Relaxed structures from a DFT study of Ru(tmm)(CO)2 adsorbed on Ru(10-11)

They can include metastable forms and reference structures, such as a clean host or a free molecule. Learned potentials proposed many of the starting structures, and made any amorphous part.

A slab (C6H6O2Ru57), relaxed in rev-vdW-DF2 with the first 28 atoms held:
71
Lattice="9.7555 0 0 -4.8777 9.4871 0 0 0 22.5" pbc="T T F"
Ru 3.493 0 6
Ru 8.371 1.355 6
Ru 3.493 2.711 6
Ru -1.385 4.066 6
Ru 3.493 5.421 6
Ru -1.385 6.777 6
Ru 3.493 8.132 6
Ru 0.866 0 6.343
Ru 5.743 1.355 6.343
Ru 0.866 2.711 6.343
Ru 5.744 4.066 6.343
Ru 0.866 5.421 6.343
Ru 5.744 6.777 6.343
Ru 0.866 8.132 6.343
Ru 7.241 0 8.058
Ru 2.363 1.355 8.058
Ru 7.241 2.711 8.058
Ru 2.363 4.066 8.058
Ru -2.515 5.421 8.058
Ru 2.363 6.777 8.058
Ru -2.515 8.132 8.058
Ru 4.614 0 8.401
Ru -0.264 1.355 8.401
Ru 4.614 2.711 8.401
Ru -0.264 4.066 8.401
Ru 4.614 5.421 8.401
Ru -0.264 6.777 8.401
Ru 4.614 8.132 8.401
Ru 1.23 0.018 10.127
Ru 6.099 1.365 10.131
Ru 6.111 4.069 10.13
Ru 6.105 6.77 10.127
Ru 1.219 8.154 10.097
Ru 1.216 2.715 10.172
Ru 1.225 5.43 10.162
Ru 8.348 0.013 10.469
Ru 3.466 1.377 10.474
Ru -1.39 2.715 10.512
Ru 3.47 4.091 10.503
Ru -1.37 5.422 10.494
Ru 3.448 6.779 10.491
Ru -1.39 8.124 10.476
Ru 5.005 0.027 12.126
Ru 5.039 2.708 12.136
Ru 0.143 1.344 12.178
Ru 0.091 4.058 12.193
Ru 5 5.447 12.206
Ru 0.094 6.802 12.188
Ru 5.031 8.154 12.183
Ru 2.379 0.001 12.413
Ru 2.396 2.672 12.422
Ru 7.193 4.102 12.415
Ru -2.528 6.78 12.412
Ru 2.315 8.19 12.444
Ru 7.204 1.377 12.515
Ru 2.403 5.376 12.534
C 3.801 8.86 13.665
O 8.72 0.64 14.007
Ru 3.874 6.871 14.151
C -0.086 4.17 14.336
C -0.04 6.682 14.335
C 0.663 5.415 14.425
H -1.144 4.259 14.639
H -1.099 6.635 14.641
C 2.103 5.367 14.689
H 0.387 3.289 14.789
H 0.471 7.543 14.784
H 2.453 4.427 15.132
H 2.419 6.24 15.363
C 5.25 6.733 15.43
O 6.146 6.667 16.169

A slab (C6H6O2Ru57), relaxed in rev-vdW-DF2 with the first 28 atoms held:
71
Lattice="9.7555 0 0 -4.8777 9.4871 0 0 0 22.5" pbc="T T F"
Ru 3.493 0 6
Ru 8.371 1.355 6
Ru 3.493 2.711 6
Ru -1.385 4.066 6
Ru 3.493 5.421 6
Ru -1.385 6.777 6
Ru 3.493 8.132 6
Ru 0.866 0 6.343
Ru 5.743 1.355 6.343
Ru 0.866 2.711 6.343
Ru 5.744 4.066 6.343
Ru 0.866 5.421 6.343
Ru 5.744 6.777 6.343
Ru 0.866 8.132 6.343
Ru 7.241 0 8.058
Ru 2.363 1.355 8.058
Ru 7.241 2.711 8.058
Ru 2.363 4.066 8.058
Ru -2.515 5.421 8.058
Ru 2.363 6.777 8.058
Ru -2.515 8.132 8.058
Ru 4.614 0 8.401
Ru -0.264 1.355 8.401
Ru 4.614 2.711 8.401
Ru -0.264 4.066 8.401
Ru 4.614 5.421 8.401
Ru -0.264 6.777 8.401
Ru 4.614 8.132 8.401
Ru 1.236 0.008 10.143
Ru 1.23 2.72 10.142
Ru 6.099 4.072 10.134
Ru 1.207 5.421 10.146
Ru 6.098 6.785 10.139
Ru 1.23 8.137 10.13
Ru 6.094 1.362 10.165
Ru 8.348 0.007 10.48
Ru 3.483 1.377 10.518
Ru -1.385 2.727 10.49
Ru 3.45 4.074 10.505
Ru -1.375 5.419 10.493
Ru 3.466 6.774 10.492
Ru -1.395 8.157 10.48
Ru 0.151 1.324 12.127
Ru 5.013 5.434 12.141
Ru 0.126 6.814 12.128
Ru 5.016 8.124 12.138
Ru 5.013 0.005 12.22
Ru 5.019 2.704 12.216
Ru 0.071 4.101 12.217
Ru 7.203 4.118 12.397
Ru -2.542 6.771 12.406
Ru 2.354 8.13 12.404
Ru 7.345 1.365 12.469
Ru 2.335 2.749 12.5
Ru 2.405 5.469 12.481
Ru -2.539 9.392 12.476
C 5.603 1.424 13.906
Ru 3.685 1.27 14.162
C -0.004 4.305 14.365
O 6.683 1.394 14.541
C 1.43 4.111 14.523
C 2.307 5.252 14.628
C 1.918 2.736 14.656
H -0.361 5.298 14.668
H -0.634 3.495 14.755
H 1.128 2.039 14.957
H 3.316 5.051 15.005
H 1.853 6.163 15.034
H 2.792 2.691 15.383
C -1.251 9.371 15.45
O -1.253 8.481 16.195

A slab (C6H6O2Ru57), relaxed in rev-vdW-DF2 with the first 28 atoms held:
71
Lattice="9.7555 0 0 -4.8777 9.4871 0 0 0 22.5" pbc="T T F"
Ru 3.493 0 6
Ru 8.371 1.355 6
Ru 3.493 2.711 6
Ru -1.385 4.066 6
Ru 3.493 5.421 6
Ru -1.385 6.777 6
Ru 3.493 8.132 6
Ru 0.866 0 6.343
Ru 5.743 1.355 6.343
Ru 0.866 2.711 6.343
Ru 5.744 4.066 6.343
Ru 0.866 5.421 6.343
Ru 5.744 6.777 6.343
Ru 0.866 8.132 6.343
Ru 7.241 0 8.058
Ru 2.363 1.355 8.058
Ru 7.241 2.711 8.058
Ru 2.363 4.066 8.058
Ru -2.515 5.421 8.058
Ru 2.363 6.777 8.058
Ru -2.515 8.132 8.058
Ru 4.614 0 8.401
Ru -0.264 1.355 8.401
Ru 4.614 2.711 8.401
Ru -0.264 4.066 8.401
Ru 4.614 5.421 8.401
Ru -0.264 6.777 8.401
Ru 4.614 8.132 8.401
Ru 6.102 1.366 10.144
Ru 1.227 2.732 10.111
Ru 1.23 5.433 10.09
Ru 1.219 8.135 10.145
Ru 1.229 0.016 10.152
Ru 6.116 4.07 10.165
Ru 6.088 6.77 10.16
Ru 8.348 0.001 10.489
Ru 3.457 1.378 10.495
Ru 8.36 2.695 10.48
Ru 3.457 4.074 10.528
Ru -1.372 5.435 10.456
Ru 3.457 6.763 10.501
Ru -1.413 8.147 10.484
Ru 5.02 0.003 12.137
Ru 5.019 2.696 12.15
Ru 0.128 4.097 12.125
Ru 0.143 6.777 12.118
Ru 5.034 8.112 12.131
Ru 0.137 1.306 12.207
Ru 5.023 5.427 12.153
Ru -2.517 6.778 12.419
Ru 2.333 8.131 12.416
Ru -2.49 9.442 12.433
Ru 7.218 1.305 12.516
Ru 2.376 5.444 12.516
Ru 2.411 2.688 12.553
Ru 7.262 4.112 12.562
C 8.937 0.887 13.945
Ru -0.731 2.936 14.112
C 7.063 3.55 14.452
C 2.817 2.791 14.691
C 2.639 5.281 14.663
H 3.901 2.909 14.825
H 3.729 5.303 14.807
O 8.845 0.119 14.874
C 2.034 3.986 14.876
H 2.131 6.131 15.13
H 2.424 1.876 15.151
C 0.657 3.887 15.382
O 6.451 3.46 15.466
H 0.243 4.851 15.71
H 0.574 3.122 16.181

A slab (C6H6O2Ru57), relaxed in rev-vdW-DF2 with the first 28 atoms held:
71
Lattice="9.7555 0 0 -4.8777 9.4871 0 0 0 22.5" pbc="T T F"
Ru 3.493 0 6
Ru 8.371 1.355 6
Ru 3.493 2.711 6
Ru -1.385 4.066 6
Ru 3.493 5.421 6
Ru -1.385 6.777 6
Ru 3.493 8.132 6
Ru 0.866 0 6.343
Ru 5.743 1.355 6.343
Ru 0.866 2.711 6.343
Ru 5.744 4.066 6.343
Ru 0.866 5.421 6.343
Ru 5.744 6.777 6.343
Ru 0.866 8.132 6.343
Ru 7.241 0 8.058
Ru 2.363 1.355 8.058
Ru 7.241 2.711 8.058
Ru 2.363 4.066 8.058
Ru -2.515 5.421 8.058
Ru 2.363 6.777 8.058
Ru -2.515 8.132 8.058
Ru 4.614 0 8.401
Ru -0.264 1.355 8.401
Ru 4.614 2.711 8.401
Ru -0.264 4.066 8.401
Ru 4.614 5.421 8.401
Ru -0.264 6.777 8.401
Ru 4.614 8.132 8.401
Ru 1.239 -0.001 10.121
Ru 6.112 1.369 10.15
Ru 6.108 4.07 10.146
Ru 1.236 5.434 10.128
Ru 1.237 2.717 10.17
Ru 6.095 6.779 10.156
Ru 1.216 8.141 10.153
Ru 8.359 0.01 10.485
Ru 3.466 1.353 10.475
Ru -1.381 2.719 10.503
Ru 3.47 4.08 10.47
Ru -1.398 5.422 10.49
Ru 3.465 6.784 10.494
Ru -1.41 8.14 10.498
Ru 5.042 2.709 12.114
Ru 5.02 5.443 12.125
Ru 0.133 6.791 12.14
Ru 5.021 8.137 12.135
Ru 0.14 9.486 12.125
Ru 0.116 1.361 12.155
Ru 0.113 4.07 12.165
Ru 2.335 0.007 12.449
Ru -2.525 6.795 12.428
Ru 2.35 8.131 12.421
Ru 7.221 1.285 12.465
Ru 7.218 4.142 12.476
Ru 2.34 5.448 12.459
Ru 2.39 2.72 12.576
Ru -1.101 2.743 14.129
C 2.852 4.023 14.302
C 2.665 1.59 14.473
H 3.921 3.989 14.544
H 2.398 5.016 14.572
H 3.733 1.499 14.695
C 2.031 2.877 14.699
H 2.069 0.709 14.777
C 8.43 1.119 15.083
C 7.63 3.791 15.328
C 0.724 3.056 15.36
O 8.313 0.168 15.737
H 0.603 4.094 15.695
O 6.983 4.365 16.103
H 0.641 2.382 16.222
